Relaxed structures from a DFT study of F on O's site next to N on O's site in SnO2 (P42/mnm)

They can include metastable forms and reference structures, such as a clean host or a free molecule. Learned potentials proposed many of the starting structures, and made any amorphous part.

A periodic cell (FNO78Sn40, charge +1, net moment 1 μB), relaxed in HSE06:
120
Lattice="9.5091 -4.7546 -6.3757 -4.7546 -9.5091 6.3757 -9.5091 4.7546 -6.3757" pbc="T T T"
O 0.927 -0.902 -11.182
O 1.468 -3.27 -9.566
O -1.465 -1.462 -9.58
Sn -0.004 -0.005 -9.57
O -3.295 1.446 -9.57
O -3.84 -5.712 -7.956
O -0.915 -3.827 -7.978
O 3.837 -3.826 -7.971
Sn -2.376 -2.376 -7.97
Sn 2.402 -2.352 -7.975
O -3.83 -0.926 -7.97
O 0.927 -0.913 -7.978
O -5.671 0.923 -7.969
F -3.342 -8.101 -6.376
N -1.466 -6.216 -6.376
O 3.291 -6.208 -6.376
Sn 4.75 -4.759 -6.376
Sn -4.771 -4.747 -6.376
Sn 0.051 -4.701 -6.376
O -3.286 -3.322 -6.376
O 1.479 -3.266 -6.376
O 6.218 -3.315 -6.376
O -6.196 -1.467 -6.376
O -1.452 -1.462 -6.376
Sn -4.753 -0.005 -6.376
Sn -0.004 -0.007 -6.376
O -8.055 1.478 -6.376
O -3.302 1.452 -6.376
O -5.66 -8.587 -4.806
O -0.943 -8.58 -4.796
O 3.819 -8.597 -4.78
Sn 7.087 -7.174 -4.769
Sn -7.139 -7.134 -4.786
Sn 2.379 -7.128 -4.78
O -3.84 -5.712 -4.797
O 0.927 -5.664 -4.774
O 5.662 -5.692 -4.781
O -5.682 -3.844 -4.779
O -0.915 -3.827 -4.775
O 3.837 -3.826 -4.781
Sn -7.13 -2.371 -4.783
Sn -2.376 -2.376 -4.782
Sn 2.402 -2.352 -4.777
O -8.567 -0.898 -4.789
O -3.83 -0.926 -4.782
O 0.927 -0.913 -4.775
O -5.671 0.923 -4.783
Sn -7.117 2.384 -4.788
Sn -2.317 -7.071 -4.679
O -10.938 -1.424 -3.257
O -1.451 -10.945 -3.2
Sn 0.006 -9.501 -3.186
Sn 4.737 -9.525 -3.188
O 6.201 -8.082 -3.169
O -3.289 -8.046 -3.192
O 1.446 -8.041 -3.188
O -6.211 -6.227 -3.193
O 3.301 -6.212 -3.187
Sn -4.772 -4.77 -3.188
Sn 4.754 -4.758 -3.188
Sn -9.503 -4.747 -3.191
Sn 0.029 -4.723 -3.177
O -8.063 -3.287 -3.189
O -3.308 -3.327 -3.208
O 1.468 -3.27 -3.187
O -6.208 -1.458 -3.19
O -1.465 -1.462 -3.173
Sn -9.48 0.032 -3.2
Sn -4.755 -0.003 -3.189
Sn -0.004 -0.005 -3.183
O -3.295 1.446 -3.183
O -1.429 -6.179 -3.119
Sn -11.827 -2.317 -1.698
Sn 2.37 -11.888 -1.59
O 0.923 -10.428 -1.594
O -5.674 -8.593 -1.601
O -0.923 -8.583 -1.595
O 3.827 -8.599 -1.598
Sn -7.137 -7.143 -1.597
Sn -2.381 -7.133 -1.569
Sn 2.379 -7.125 -1.594
O -8.584 -5.669 -1.6
O -3.846 -5.689 -1.597
O 0.942 -5.653 -1.588
O -10.452 -3.826 -1.581
O -5.69 -3.843 -1.597
O -0.917 -3.819 -1.59
Sn -7.13 -2.373 -1.597
Sn -2.422 -2.419 -1.608
Sn 2.392 -2.371 -1.589
O -8.582 -0.91 -1.602
O -3.847 -0.938 -1.595
O 0.927 -0.902 -1.57
O 3.297 -10.968 -0.001
O -1.445 -10.947 -0.001
Sn 0.01 -9.498 0
O -3.306 -8.06 0
O 1.458 -8.045 0
O -10.954 -6.199 -0.001
O -6.223 -6.222 0
O -1.453 -6.203 -0.001
Sn -9.492 -4.762 0
Sn -4.777 -4.772 0
Sn 0.004 -4.744 -0.001
O -8.073 -3.28 0
O -3.324 -3.332 0
O -1.526 -1.51 -0.001
Sn -0.115 -0.115 -0.001
O 0.923 -10.428 1.593
O -5.674 -8.593 1.599
O -0.923 -8.583 1.594
Sn -7.137 -7.143 1.596
Sn -2.381 -7.133 1.568
O -8.584 -5.669 1.599
O -3.846 -5.689 1.596
O -0.917 -3.819 1.589
O -1.451 -10.945 3.199
O -3.289 -8.046 3.191
O -6.211 -6.227 3.192
O -5.66 -8.587 4.805

A periodic cell (FNO78Sn40), relaxed in HSE06:
120
Lattice="9.5091 -4.7546 -6.3757 -4.7546 -9.5091 6.3757 -9.5091 4.7546 -6.3757" pbc="T T T"
O 0.926 -0.906 -11.181
O 1.469 -3.272 -9.579
O -1.458 -1.441 -9.583
O -3.296 1.448 -9.571
O -3.875 -5.712 -7.984
O -0.896 -3.798 -8
O 3.831 -3.836 -7.97
Sn -2.361 -2.371 -7.974
Sn 2.371 -2.382 -7.964
O -3.824 -0.924 -7.973
O 0.93 -0.904 -7.979
O -5.665 0.923 -7.966
F -3.364 -8.118 -6.376
N -1.472 -6.223 -6.376
O 3.301 -6.216 -6.376
Sn -4.736 -4.758 -6.376
Sn -0.036 -4.787 -6.376
Sn 4.748 -4.76 -6.376
O -3.282 -3.3 -6.376
O 1.437 -3.303 -6.376
O 6.215 -3.313 -6.376
O -6.199 -1.463 -6.376
O -1.452 -1.442 -6.376
Sn -4.748 -0.012 -6.376
O -3.29 1.44 -6.376
O -8.048 1.478 -6.376
O -5.666 -8.586 -4.806
O -0.951 -8.622 -4.766
O 3.82 -8.591 -4.78
Sn 7.098 -7.163 -4.768
Sn -7.135 -7.129 -4.787
Sn 2.374 -7.122 -4.777
O -3.875 -5.712 -4.768
O 5.667 -5.688 -4.782
O 0.952 -5.649 -4.753
O -5.68 -3.837 -4.79
O -0.896 -3.798 -4.753
O 3.831 -3.836 -4.782
Sn -7.131 -2.379 -4.786
Sn -2.36 -2.371 -4.778
Sn 2.371 -2.382 -4.788
O -8.561 -0.899 -4.794
O -3.824 -0.924 -4.78
O 0.93 -0.904 -4.773
O -5.666 0.923 -4.786
Sn -7.109 2.39 -4.788
Sn -2.264 -7.017 -4.733
O -10.927 -1.413 -3.263
O -1.451 -10.969 -3.181
Sn -4.737 -9.49 -3.199
Sn 0 -9.516 -3.185
Sn 4.733 -9.516 -3.186
O 1.449 -8.051 -3.185
O 6.203 -8.069 -3.174
O -3.269 -8.022 -3.224
O -6.226 -6.216 -3.189
O 3.309 -6.218 -3.181
Sn -9.509 -4.761 -3.191
Sn -4.776 -4.762 -3.19
Sn 4.755 -4.758 -3.188
Sn 0.034 -4.719 -3.173
O -8.06 -3.297 -3.192
O -3.306 -3.314 -3.203
O 1.47 -3.272 -3.173
O -6.2 -1.463 -3.196
O -1.458 -1.44 -3.17
Sn -9.475 0.036 -3.204
Sn -4.754 -0.003 -3.189
O -3.296 1.448 -3.181
O -1.418 -6.168 -3.114
Sn 2.374 -11.883 -1.589
O 0.918 -10.433 -1.589
O -5.662 -8.576 -1.605
O -0.929 -8.589 -1.593
O 3.829 -8.591 -1.587
Sn -7.141 -7.137 -1.596
Sn -2.382 -7.13 -1.584
Sn 2.378 -7.133 -1.591
O -8.587 -5.676 -1.59
O -3.847 -5.682 -1.595
O 0.948 -5.654 -1.583
O -10.461 -3.867 -1.61
O -5.689 -3.836 -1.597
O -0.911 -3.811 -1.584
Sn -7.135 -2.367 -1.6
Sn -2.411 -2.408 -1.609
Sn 2.4 -2.365 -1.589
Sn -11.773 -2.263 -1.644
O -8.557 -0.894 -1.624
O -3.842 -0.933 -1.595
O 0.926 -0.906 -1.571
O -1.46 -10.967 -0.001
O 3.296 -10.963 0
Sn -4.756 -9.506 0
Sn -0.007 -9.505 0
O -3.304 -8.053 0
O 1.446 -8.047 0
O -10.95 -6.2 0
O -6.218 -6.219 0
O -1.455 -6.204 0
Sn -4.774 -4.765 0
Sn -9.508 -4.73 0
Sn 0.007 -4.747 -0.001
O -8.059 -3.285 0
O -3.319 -3.321 0
O -1.519 -1.497 0
Sn -0.102 -0.103 0
O 0.918 -10.433 1.588
O -5.662 -8.576 1.604
O -0.929 -8.589 1.592
Sn -7.141 -7.137 1.595
Sn -2.382 -7.13 1.583
O -8.587 -5.676 1.59
O -3.847 -5.682 1.595
O -0.911 -3.811 1.583
O -1.451 -10.969 3.18
Sn -4.737 -9.49 3.198
O -3.269 -8.022 3.223
O -6.226 -6.216 3.188
O -5.666 -8.586 4.805

A periodic cell (FNO78Sn40, charge +1, net moment 1 μB), relaxed in DD-r2SCAN (24.3% exact exchange):
120
Lattice="9.4416 -4.7208 -6.343 -4.7208 -9.4416 6.343 -9.4416 4.7208 -6.343" pbc="T T T"
O 0.925 -0.894 -11.125
O 1.456 -3.247 -9.516
O -1.451 -1.448 -9.531
Sn -0.003 -0.004 -9.519
O -3.271 1.434 -9.52
O -3.813 -5.674 -7.913
O -0.908 -3.795 -7.936
O 3.81 -3.796 -7.93
Sn -2.358 -2.357 -7.929
Sn 2.385 -2.335 -7.933
O -3.801 -0.921 -7.929
O 0.923 -0.908 -7.936
O -5.632 0.919 -7.928
F -3.318 -8.044 -6.343
N -1.454 -6.169 -6.343
O 3.271 -6.161 -6.343
Sn -4.737 -4.711 -6.343
Sn 0.052 -4.667 -6.343
Sn 4.717 -4.724 -6.343
O -3.263 -3.301 -6.343
O 6.174 -3.293 -6.343
O 1.468 -3.243 -6.343
O -6.15 -1.453 -6.343
O -1.439 -1.449 -6.343
Sn -4.719 -0.004 -6.343
Sn -0.003 -0.006 -6.343
O -3.28 1.441 -6.343
O -8 1.467 -6.343
O -5.617 -8.52 -4.781
O -0.939 -8.519 -4.772
O 3.791 -8.533 -4.755
Sn -7.087 -7.082 -4.761
Sn 2.363 -7.076 -4.755
O -3.813 -5.674 -4.772
O 5.624 -5.653 -4.756
O -5.643 -3.813 -4.754
O 3.81 -3.796 -4.756
Sn -7.079 -2.353 -4.757
Sn -2.358 -2.357 -4.757
Sn 2.385 -2.335 -4.752
O -8.504 -0.893 -4.764
O -3.801 -0.921 -4.757
O -5.632 0.919 -4.758
Sn -7.066 2.368 -4.763
Sn 7.038 -7.121 -4.744
Sn -2.303 -7.023 -4.656
O 0.924 -5.624 -4.749
O -0.908 -3.795 -4.75
O 0.923 -0.908 -4.75
O -1.438 -10.865 -3.183
Sn 4.705 -9.456 -3.171
Sn 0.007 -9.433 -3.169
O -3.268 -7.991 -3.174
O 1.434 -7.985 -3.172
O 6.157 -8.026 -3.151
O -6.165 -6.18 -3.175
O 3.281 -6.165 -3.17
Sn -9.435 -4.712 -3.174
Sn -4.737 -4.735 -3.171
Sn 0.029 -4.689 -3.16
Sn 4.721 -4.723 -3.171
O -8.008 -3.264 -3.171
O -3.285 -3.305 -3.191
O 1.456 -3.247 -3.17
O -10.859 -1.412 -3.238
O -6.161 -1.445 -3.173
O -1.451 -1.448 -3.155
Sn -9.413 0.032 -3.183
Sn -4.721 -0.002 -3.171
Sn -0.003 -0.004 -3.166
O -3.271 1.434 -3.165
O -1.417 -6.133 -3.104
Sn -11.745 -2.302 -1.687
Sn 2.355 -11.803 -1.582
O 0.919 -10.356 -1.585
O -5.635 -8.529 -1.591
O -0.918 -8.52 -1.586
O 3.799 -8.534 -1.589
Sn -7.086 -7.092 -1.588
Sn -2.363 -7.081 -1.561
Sn 2.362 -7.073 -1.585
O -8.52 -5.63 -1.591
O -3.816 -5.65 -1.588
O 0.938 -5.614 -1.579
O -10.381 -3.798 -1.571
O -5.65 -3.812 -1.588
O -0.912 -3.789 -1.582
Sn -7.078 -2.355 -1.588
Sn -2.403 -2.401 -1.598
Sn 2.375 -2.353 -1.58
O -8.517 -0.903 -1.593
O -3.817 -0.933 -1.586
O 0.925 -0.893 -1.561
O -1.432 -10.867 0
O 3.275 -10.886 0
Sn 0.01 -9.43 0
O -3.284 -8.003 0
O 1.446 -7.988 0
O -10.873 -6.154 0
O -6.176 -6.175 0
O -1.44 -6.156 0
Sn -9.423 -4.729 0
Sn -4.743 -4.738 0
Sn 0.005 -4.709 0
O -8.017 -3.257 0
O -3.301 -3.309 0
O -1.511 -1.495 0
Sn -0.109 -0.11 0
O 0.919 -10.356 1.586
O -5.635 -8.529 1.592
O -0.918 -8.52 1.586
Sn -7.086 -7.092 1.589
Sn -2.363 -7.081 1.561
O -8.52 -5.63 1.591
O -3.816 -5.65 1.589
O -0.912 -3.789 1.582
O -1.438 -10.865 3.183
O -3.268 -7.991 3.174
O -6.165 -6.18 3.176
O -5.617 -8.52 4.782

A periodic cell (FNO78Sn40), relaxed in DD-r2SCAN (24.3% exact exchange):
120
Lattice="9.4416 -4.7208 -6.343 -4.7208 -9.4416 6.343 -9.4416 4.7208 -6.343" pbc="T T T"
O 0.924 -0.898 -11.124
O 1.458 -3.249 -9.531
O -1.445 -1.427 -9.534
O -3.274 1.436 -9.522
O -0.889 -3.767 -7.959
O -3.848 -5.676 -7.943
O 3.802 -3.807 -7.929
Sn -2.343 -2.353 -7.932
Sn 2.355 -2.365 -7.923
O -3.794 -0.919 -7.931
O 0.926 -0.9 -7.937
O -5.627 0.918 -7.925
F -3.339 -8.06 -6.343
N -1.459 -6.176 -6.343
O 3.281 -6.171 -6.343
Sn -0.033 -4.75 -6.343
Sn -4.702 -4.725 -6.343
Sn 4.715 -4.726 -6.343
O -3.26 -3.278 -6.343
O 1.425 -3.28 -6.343
O 6.17 -3.291 -6.343
O -6.153 -1.452 -6.343
O -1.44 -1.43 -6.343
Sn -4.714 -0.012 -6.343
O -3.269 1.429 -6.343
O -7.993 1.466 -6.343
O -5.624 -8.52 -4.781
O 3.792 -8.528 -4.755
Sn -7.083 -7.078 -4.762
Sn 2.358 -7.071 -4.752
O 5.629 -5.649 -4.757
O -5.641 -3.808 -4.765
O 3.802 -3.807 -4.757
Sn -7.08 -2.362 -4.76
Sn -2.343 -2.353 -4.753
Sn 2.355 -2.365 -4.763
O -8.498 -0.895 -4.768
O -3.794 -0.919 -4.754
O -5.627 0.918 -4.761
Sn -7.058 2.373 -4.763
O -0.95 -8.561 -4.741
Sn 7.049 -7.111 -4.743
Sn -2.25 -6.969 -4.709
O -3.848 -5.677 -4.743
O 0.95 -5.608 -4.727
O -0.889 -3.766 -4.727
O 0.926 -0.9 -4.748
O -1.438 -10.89 -3.163
Sn -4.702 -9.422 -3.182
Sn 0 -9.448 -3.168
Sn 4.7 -9.449 -3.169
O -3.248 -7.967 -3.206
O 1.436 -7.996 -3.168
O 6.158 -8.013 -3.156
O -6.181 -6.169 -3.171
O 3.289 -6.173 -3.163
Sn -9.442 -4.727 -3.174
Sn -4.741 -4.728 -3.173
Sn 0.034 -4.686 -3.156
Sn 4.722 -4.724 -3.171
O -8.005 -3.275 -3.174
O -3.284 -3.292 -3.186
O 1.458 -3.249 -3.155
O -6.153 -1.452 -3.179
O -10.848 -1.402 -3.245
O -1.445 -1.427 -3.152
Sn -9.408 0.035 -3.186
Sn -4.72 -0.003 -3.172
O -3.274 1.436 -3.164
O -1.406 -6.123 -3.098
Sn 2.358 -11.799 -1.581
O 0.914 -10.36 -1.58
O -5.624 -8.513 -1.596
O -0.924 -8.526 -1.584
O 3.8 -8.528 -1.578
Sn -7.09 -7.086 -1.587
Sn -2.365 -7.08 -1.575
Sn 2.362 -7.083 -1.582
O -8.524 -5.637 -1.581
O -3.817 -5.643 -1.587
O 0.944 -5.615 -1.574
O -10.392 -3.841 -1.601
O -5.65 -3.807 -1.588
O -0.906 -3.783 -1.575
Sn -7.084 -2.35 -1.591
Sn -2.393 -2.391 -1.6
Sn 2.383 -2.347 -1.58
Sn -11.692 -2.249 -1.633
O -8.491 -0.887 -1.615
O -3.813 -0.928 -1.586
O 0.924 -0.898 -1.561
O -1.447 -10.888 0
O 3.274 -10.882 0
Sn -4.721 -9.438 0
Sn -0.007 -9.438 0
O -3.282 -7.997 0
O 1.434 -7.992 0
O -10.869 -6.155 0
O -6.172 -6.173 0
O -1.442 -6.158 0
Sn -9.441 -4.697 0
Sn -4.74 -4.731 0
Sn 0.007 -4.713 0
O -8.004 -3.262 0
O -3.297 -3.299 0
O -1.505 -1.483 0
Sn -0.098 -0.098 0
O 0.914 -10.36 1.58
O -5.624 -8.513 1.596
O -0.924 -8.526 1.584
Sn -7.09 -7.086 1.587
Sn -2.365 -7.08 1.576
O -8.524 -5.637 1.582
O -3.817 -5.643 1.587
O -0.906 -3.783 1.575
O -1.438 -10.89 3.164
Sn -4.702 -9.422 3.182
O -3.248 -7.967 3.207
O -6.181 -6.169 3.171
O -5.624 -8.52 4.781

A periodic cell (FNO78Sn40, charge +1, net moment 1 μB), relaxed in r2SCAN:
120
Lattice="9.5192 -4.7596 -6.4013 -4.7596 -9.5192 6.4013 -9.5192 4.7596 -6.4013" pbc="T T T"
O 0.933 -0.9 -11.227
O 1.468 -3.273 -9.603
O -1.464 -1.46 -9.618
Sn -0.002 -0.003 -9.608
O -3.297 1.447 -9.608
O -3.846 -5.719 -7.986
O -0.917 -3.829 -8.009
O 3.841 -3.828 -8.003
Sn -2.377 -2.376 -8.002
Sn 2.404 -2.355 -8.006
O -3.833 -0.927 -8.002
O 0.93 -0.914 -8.009
O -5.678 0.925 -8.001
F -3.345 -8.109 -6.401
N -1.465 -6.22 -6.401
O 3.296 -6.212 -6.401
Sn 4.755 -4.762 -6.401
Sn -4.776 -4.75 -6.401
Sn 0.05 -4.707 -6.401
O -3.289 -3.326 -6.401
O 1.479 -3.27 -6.401
O 6.225 -3.32 -6.401
O -6.2 -1.467 -6.401
O -1.451 -1.462 -6.401
Sn -4.757 -0.004 -6.401
Sn -0.002 -0.006 -6.401
O -8.065 1.48 -6.401
O -3.306 1.453 -6.401
O -5.663 -8.59 -4.825
O -0.946 -8.591 -4.816
O 3.824 -8.604 -4.799
Sn 7.096 -7.179 -4.788
Sn -7.145 -7.14 -4.805
Sn 2.383 -7.134 -4.799
O -3.845 -5.719 -4.817
O 0.93 -5.671 -4.792
O 5.67 -5.698 -4.8
O -5.689 -3.845 -4.797
O -0.917 -3.829 -4.793
O 3.841 -3.828 -4.8
Sn -7.137 -2.372 -4.801
Sn -2.377 -2.376 -4.8
Sn 2.404 -2.355 -4.796
O -8.574 -0.899 -4.808
O -3.833 -0.927 -4.8
O 0.93 -0.914 -4.793
O -5.678 0.925 -4.802
Sn -7.124 2.387 -4.807
Sn -2.32 -7.079 -4.701
O -10.948 -1.425 -3.269
O -1.451 -10.955 -3.212
Sn 0.007 -9.511 -3.198
Sn 4.744 -9.533 -3.201
O -3.293 -8.055 -3.204
O 6.208 -8.09 -3.181
O 1.447 -8.049 -3.2
O -6.216 -6.232 -3.205
O 3.307 -6.217 -3.199
Sn -9.513 -4.751 -3.203
Sn -4.775 -4.774 -3.2
Sn 4.76 -4.762 -3.2
Sn 0.029 -4.728 -3.188
O -8.073 -3.29 -3.2
O -3.311 -3.331 -3.22
O 1.468 -3.273 -3.199
O -6.213 -1.457 -3.202
O -1.464 -1.46 -3.184
Sn -9.491 0.032 -3.213
Sn -4.76 -0.002 -3.2
Sn -0.002 -0.003 -3.195
O -3.297 1.447 -3.194
O -1.429 -6.184 -3.132
Sn -11.839 -2.319 -1.7
Sn 2.374 -11.9 -1.596
O 0.925 -10.44 -1.6
O -5.679 -8.599 -1.606
O -0.925 -8.591 -1.6
O 3.83 -8.605 -1.604
Sn -7.144 -7.15 -1.603
Sn -2.382 -7.139 -1.575
Sn 2.382 -7.132 -1.6
O -8.59 -5.675 -1.606
O -3.848 -5.695 -1.602
O 0.945 -5.658 -1.593
O -10.465 -3.831 -1.585
O -5.696 -3.845 -1.603
O -0.918 -3.82 -1.596
Sn -7.136 -2.375 -1.602
Sn -2.423 -2.42 -1.613
Sn 2.395 -2.373 -1.594
O -8.59 -0.911 -1.608
O -3.849 -0.939 -1.601
O 0.933 -0.9 -1.575
O -1.445 -10.957 0
O 3.301 -10.976 0
Sn 0.01 -9.508 0
O -3.31 -8.068 0
O 1.459 -8.053 0
O -10.962 -6.206 0
O -6.228 -6.227 0
O -1.452 -6.207 0
Sn -9.5 -4.768 0
Sn -4.781 -4.776 0
Sn 0.005 -4.748 0
O -8.082 -3.284 0
O -3.327 -3.335 0
O -1.525 -1.508 0
Sn -0.11 -0.11 0
O 0.925 -10.44 1.6
O -5.679 -8.599 1.606
O -0.925 -8.591 1.601
Sn -7.144 -7.15 1.603
Sn -2.382 -7.139 1.576
O -8.59 -5.675 1.607
O -3.848 -5.695 1.603
O -0.918 -3.82 1.596
O -1.451 -10.955 3.212
O -3.293 -8.055 3.204
O -6.216 -6.232 3.205
O -5.663 -8.59 4.825

A periodic cell (FNO78Sn40), relaxed in r2SCAN:
120
Lattice="9.5192 -4.7596 -6.4013 -4.7596 -9.5192 6.4013 -9.5192 4.7596 -6.4013" pbc="T T T"
O 0.932 -0.905 -11.226
O 1.469 -3.275 -9.618
O -1.458 -1.44 -9.621
O -3.3 1.448 -9.61
O -3.881 -5.723 -8.015
O -0.895 -3.8 -8.032
O 3.834 -3.84 -8.002
Sn -2.362 -2.373 -8.005
Sn 2.374 -2.385 -7.996
O -3.826 -0.926 -8.004
O 0.933 -0.906 -8.01
O -5.672 0.924 -7.998
F -3.365 -8.124 -6.401
N -1.472 -6.227 -6.401
O 3.307 -6.223 -6.401
Sn -4.74 -4.763 -6.401
Sn -0.033 -4.789 -6.401
Sn 4.754 -4.765 -6.401
O -3.286 -3.304 -6.401
O 1.437 -3.306 -6.401
O 6.221 -3.318 -6.401
O -6.204 -1.465 -6.401
O -1.452 -1.443 -6.401
Sn -4.753 -0.012 -6.401
O -3.294 1.441 -6.401
O -8.058 1.479 -6.401
O -5.669 -8.59 -4.825
O -0.958 -8.633 -4.786
O 3.823 -8.599 -4.799
Sn 7.107 -7.17 -4.787
Sn -7.142 -7.136 -4.806
Sn 2.377 -7.129 -4.795
Sn -2.269 -7.027 -4.753
O -3.881 -5.723 -4.787
O 0.957 -5.653 -4.771
O 5.674 -5.695 -4.8
O -5.687 -3.84 -4.808
O -0.895 -3.799 -4.771
O 3.834 -3.84 -4.801
Sn -7.138 -2.381 -4.804
Sn -2.362 -2.373 -4.797
Sn 2.374 -2.385 -4.807
O -8.568 -0.9 -4.812
O -3.826 -0.926 -4.798
O 0.933 -0.906 -4.792
O -5.673 0.924 -4.805
Sn -7.116 2.392 -4.806
O -10.937 -1.415 -3.274
O -1.45 -10.981 -3.193
Sn -4.741 -9.499 -3.211
Sn 0 -9.526 -3.198
Sn 4.739 -9.526 -3.198
O 1.449 -8.06 -3.197
O 6.209 -8.078 -3.185
O -3.274 -8.032 -3.235
O -6.232 -6.221 -3.2
O 3.315 -6.225 -3.193
Sn -9.519 -4.766 -3.203
Sn -4.781 -4.767 -3.203
Sn 4.76 -4.763 -3.2
Sn 0.034 -4.724 -3.185
O -8.071 -3.3 -3.203
O -3.31 -3.319 -3.216
O 1.47 -3.275 -3.184
O -6.204 -1.465 -3.209
O -1.458 -1.44 -3.181
Sn -9.485 0.035 -3.216
Sn -4.759 -0.003 -3.201
O -3.3 1.448 -3.192
O -1.418 -6.174 -3.127
Sn 2.377 -11.895 -1.595
O 0.92 -10.444 -1.594
O -5.669 -8.584 -1.61
O -0.931 -8.597 -1.599
O 3.832 -8.599 -1.593
Sn -7.148 -7.145 -1.601
Sn -2.384 -7.137 -1.59
Sn 2.381 -7.141 -1.597
O -8.594 -5.682 -1.596
O -3.849 -5.688 -1.601
O 0.951 -5.66 -1.589
O -10.477 -3.874 -1.616
O -5.696 -3.839 -1.603
O -0.913 -3.814 -1.59
Sn -7.142 -2.369 -1.606
Sn -2.412 -2.41 -1.614
Sn 2.403 -2.367 -1.594
Sn -11.788 -2.268 -1.648
O -8.562 -0.893 -1.629
O -3.845 -0.935 -1.6
O 0.932 -0.905 -1.576
O -1.459 -10.978 0
O 3.3 -10.972 0
Sn -4.76 -9.516 0
Sn -0.007 -9.515 0
O -3.308 -8.062 0
O 1.446 -8.056 0
O -10.958 -6.208 0
O -6.223 -6.225 0
O -1.455 -6.209 0
Sn -4.778 -4.769 0
Sn 0.007 -4.751 0
Sn -9.518 -4.736 0
O -8.069 -3.288 0
O -3.323 -3.325 0
O -1.519 -1.496 0
Sn -0.099 -0.099 0
O 0.92 -10.444 1.595
O -5.669 -8.584 1.611
O -0.931 -8.597 1.599
Sn -7.148 -7.145 1.602
Sn -2.384 -7.137 1.59
O -8.594 -5.682 1.597
O -3.849 -5.688 1.602
O -0.913 -3.814 1.59
O -1.45 -10.981 3.193
Sn -4.741 -9.499 3.212
O -3.274 -8.032 3.236
O -6.232 -6.221 3.201
O -5.669 -8.59 4.825
